Relaxed structures: Ni5Ga3 with Zn on 4 of 9 Ga sites

The cell and atoms relaxed within their starting symmetry. The learned potential PET-MAD chose the sites of any additives.

The crystal (Ga5Ni15Zn4), relaxed in r2SCAN:
{"group": "Cm", "cell": {"a": 10.405, "b": 6.714, "c": 8.231, "beta": 108.54}, "sites": [["Ga", "2a", 0.0895, 0, 0.3202], ["Ga", "2a", 0.2444, 0, 0.0137], ["Ga", "2a", 0.2566, 0.5, 0.9859], ["Ga", "2a", 0.4089, 0.5, 0.6792], ["Ga", "2a", 0.4246, 0, 0.6524], ["Ni", "2a", 0.1671, 0.5, 0.6665], ["Ni", "2a", 0.3342, 0, 0.3332], ["Ni", "2a", 0.4995, 0.5, 0.9987], ["Ni", "4b", 0.0832, 0.2503, 0.8334], ["Ni", "4b", 0.1669, 0.2595, 0.1657], ["Ni", "4b", 0.2502, 0.2473, 0.5011], ["Ni", "4b", 0.3339, 0.235, 0.8337], ["Ni", "4b", 0.4159, 0.2527, 0.1669], ["Ni", "4b", 0.4998, 0.2641, 0.4995], ["Zn", "2a", 0.0012, 0.5, 0.0043], ["Zn", "2a", 0.0781, 0.5, 0.3443], ["Zn", "2a", 0.1662, 0, 0.6673], ["Zn", "2a", 0.3298, 0.5, 0.3338]]}
